Relaxed structures: P-3m1 Ni2In3(01-11) on P41212 TeO2(101)

3 cells of Ni2In3(01-11) on 2 of TeO2(101), with [1-101] along [10-1]; the film is strained by +3.5% and −2.8% in the plane and +0.0% along its normal. The learned potential PET-MAD placed the film on the substrate, for up to three pairs of terminations. DFT then relaxed up to 6 Å on each side of the interface, with the rest of the substrate held and the rest of the film rigid, and the same atoms of each slab alone.

The interface (36 In, 24 Ni, 80 O and 40 Te atoms), relaxed in r2SCAN+rVV10:
180
Lattice="0 8.9761 0 -9.5518 0 0 0 0 44.8" pbc="T T F"
O -5.684 0.232 6.585
O -0.908 0.232 6.585
Te -4.819 7.467 6.686
Te -0.043 7.467 6.686
O -8.831 5.413 6.828
O -4.055 5.413 6.828
O -5.524 2.971 7.085
O -0.748 2.971 7.085
Te -6.876 1.696 7.415
Te -2.1 1.696 7.415
O -6.179 6.709 7.765
O -1.404 6.709 7.765
O -8.517 8.15 8.174
O -3.741 8.15 8.174
Te -9.382 4.393 8.31
Te -4.606 4.393 8.31
O -7.988 3.124 8.565
O -3.212 3.124 8.565
O -6.44 1.051 9.153
O -1.664 1.051 9.153
Te -7.28 7.318 9.447
Te -2.504 7.318 9.447
O -7.931 5.573 9.457
O -3.155 5.573 9.457
Te -4.866 1.395 10.597
Te -0.091 1.395 10.597
O -5.422 3.183 10.809
O -0.646 3.183 10.809
O -8.893 7.744 10.758
O -4.117 7.744 10.758
O -5.924 5.796 11.316
O -1.148 5.796 11.316
Te -7.055 4.29 11.618
Te -2.279 4.29 11.618
O -6.008 0.507 11.821
O -1.233 0.507 11.821
O -8.396 1.86 12.241
O -3.62 1.86 12.241
Te -9.443 7.053 12.444
Te -4.667 7.053 12.444
O -8.319 5.567 12.731
O -3.543 5.567 12.731
O -6.507 3.693 13.32
O -1.731 3.693 13.32
O -7.82 8.14 13.254
O -3.044 8.14 13.254
Te -7.273 0.957 13.455
Te -2.497 0.957 13.455
Te -4.885 3.952 14.651
Te -0.109 3.952 14.651
O -8.895 1.215 14.786
O -4.119 1.215 14.786
O -5.432 5.744 14.851
O -0.656 5.744 14.851
O -5.931 8.317 15.374
O -1.155 8.317 15.374
Te -7.055 6.831 15.662
Te -2.279 6.831 15.662
O -6.008 3.049 15.865
O -1.233 3.049 15.865
O -8.396 4.401 16.285
O -3.62 4.401 16.285
Te -9.443 0.618 16.488
Te -4.667 0.618 16.488
O -8.319 8.109 16.775
O -3.543 8.109 16.775
O -7.82 1.705 17.298
O -3.044 1.705 17.298
O -6.507 6.234 17.363
O -1.731 6.234 17.363
Te -7.273 3.498 17.499
Te -2.497 3.498 17.499
Te -4.885 6.493 18.694
Te -0.109 6.493 18.694
O -8.895 3.756 18.83
O -4.119 3.756 18.83
O -5.432 8.285 18.895
O -0.656 8.285 18.895
O -5.931 1.882 19.418
O -1.155 1.882 19.418
Te -7.055 0.396 19.705
Te -2.279 0.396 19.705
O -6.008 5.59 19.909
O -1.233 5.59 19.909
O -8.396 6.942 20.328
O -3.62 6.942 20.328
Te -9.43 3.178 20.544
Te -4.712 3.205 20.54
O -8.321 1.695 20.844
O -3.594 1.68 20.889
O -3.058 4.233 21.306
O -7.858 4.303 21.364
O -6.483 8.769 21.393
O -1.767 8.795 21.43
Te -7.224 6.088 21.541
Te -2.5 6.007 21.558
Te -4.703 0.34 22.659
O -5.565 1.993 22.778
Te -0.157 8.884 22.765
O -4.021 6.218 23.026
O -8.694 6.431 22.972
O -0.747 1.707 23.201
O -6.058 4.515 23.428
O -1.194 4.668 23.548
Te -7.245 3.047 23.781
Te -2.349 2.648 23.887
O -1.177 7.822 23.886
O -3.395 0.995 24.028
O -5.676 8.43 24.131
O -8.408 0.454 24.409
Te -0.025 5.754 24.517
Te -4.787 5.59 24.615
O -8.335 4.304 24.908
O -3.988 3.923 25.027
O -6.593 2.391 25.436
O -7.474 6.984 25.494
Te -7.007 8.833 25.473
O -1.884 2.495 25.735
O -3.114 6.296 25.823
Te -2.556 8.19 26.28
In -3.623 3.282 27.053
In -6.728 6.247 27.362
In -7.515 2.748 27.477
Ni -0.852 2.942 27.478
In -0.102 0.558 27.579
Ni -3.852 5.945 27.691
Ni -7.107 0.131 27.849
In -1.28 5.363 28.078
In -4.666 8.407 28.236
Ni -1.966 7.795 28.69
Ni -5.216 1.888 28.789
Ni -8.334 4.8 28.79
In -2.489 1.513 29.115
In -5.455 4.445 29.164
In -8.705 7.399 29.176
In -0.302 3.261 30.136
In -3.473 6.34 30.276
In -6.722 0.427 30.363
Ni -7.065 2.998 30.624
Ni -0.69 5.962 30.666
Ni -3.866 8.963 30.715
In -7.693 5.399 31.235
In -1.3 8.419 31.191
In -4.516 2.425 31.256
Ni -1.941 1.879 31.817
Ni -5.104 4.877 31.856
Ni -8.293 7.861 31.874
In -8.713 1.567 32.206
In -2.268 4.489 32.177
In -5.487 7.504 32.198
In -3.461 0.374 33.343
In -6.645 3.366 33.343
In -0.277 6.358 33.343
Ni -0.643 0.009 33.686
Ni -3.827 3.001 33.686
Ni -7.011 5.992 33.686
In -1.264 2.447 34.31
In -4.448 5.439 34.31
In -7.632 8.431 34.31
Ni -8.231 1.919 34.875
Ni -1.863 4.911 34.875
Ni -5.047 7.903 34.875
In -5.451 1.539 35.234
In -8.636 4.531 35.234
In -2.268 7.523 35.234
In -0.17 0.424 36.39
In -3.354 3.416 36.39
In -6.538 6.408 36.39
Ni -6.924 0.051 36.779
Ni -0.556 3.043 36.779
Ni -3.74 6.035 36.779
In -7.645 2.379 37.594
In -1.277 5.371 37.594
In -4.461 8.363 37.594
Ni -5.006 1.899 37.74
Ni -8.19 4.891 37.74
Ni -1.822 7.883 37.74
In -2.305 1.429 38.226
In -5.489 4.421 38.226
In -8.673 7.413 38.226

The strained slab of P-3m1 Ni2In3(01-11) alone (36 In and 24 Ni atoms), relaxed in r2SCAN+rVV10:
60
Lattice="0 8.9761 0 -9.5518 0 0 0 0 24" pbc="T T F"
In -0.228 0.492 6.592
In -3.412 3.484 6.592
In -6.596 6.476 6.592
Ni -7.07 0.034 7.018
Ni -0.702 3.026 7.018
Ni -3.886 6.018 7.018
In -7.63 2.539 7.171
In -1.262 5.531 7.171
In -4.446 8.523 7.171
Ni -5.167 1.87 7.989
Ni -8.351 4.862 7.989
Ni -1.983 7.854 7.989
In -2.376 1.484 8.365
In -5.56 4.476 8.365
In -8.744 7.468 8.365
In -6.649 0.38 9.52
In -0.281 3.373 9.52
In -3.465 6.365 9.52
Ni -3.862 0.004 9.89
Ni -7.046 2.996 9.89
Ni -0.678 5.988 9.89
In -4.474 2.457 10.443
In -7.658 5.449 10.443
In -1.29 8.441 10.443
Ni -1.91 1.903 11.087
Ni -5.094 4.895 11.087
Ni -8.278 7.887 11.087
In -8.646 1.544 11.433
In -2.278 4.536 11.433
In -5.462 7.528 11.433
In -3.432 0.397 12.572
In -6.615 3.389 12.572
In -0.248 6.381 12.572
Ni -0.614 0.032 12.915
Ni -3.798 3.024 12.915
Ni -6.981 6.016 12.915
In -1.234 2.47 13.539
In -4.418 5.463 13.539
In -7.602 8.454 13.539
Ni -8.201 1.942 14.104
Ni -1.834 4.934 14.104
Ni -5.018 7.926 14.104
In -5.422 1.562 14.463
In -8.606 4.554 14.463
In -2.238 7.546 14.463
In -0.141 0.447 15.619
In -3.325 3.439 15.619
In -6.509 6.431 15.619
Ni -6.895 0.074 16.009
Ni -0.527 3.066 16.009
Ni -3.711 6.058 16.009
In -7.615 2.402 16.823
In -1.248 5.394 16.823
In -4.432 8.386 16.823
Ni -4.976 1.922 16.969
Ni -8.16 4.914 16.969
Ni -1.792 7.906 16.969
In -2.275 1.452 17.456
In -5.459 4.444 17.456
In -8.643 7.436 17.456
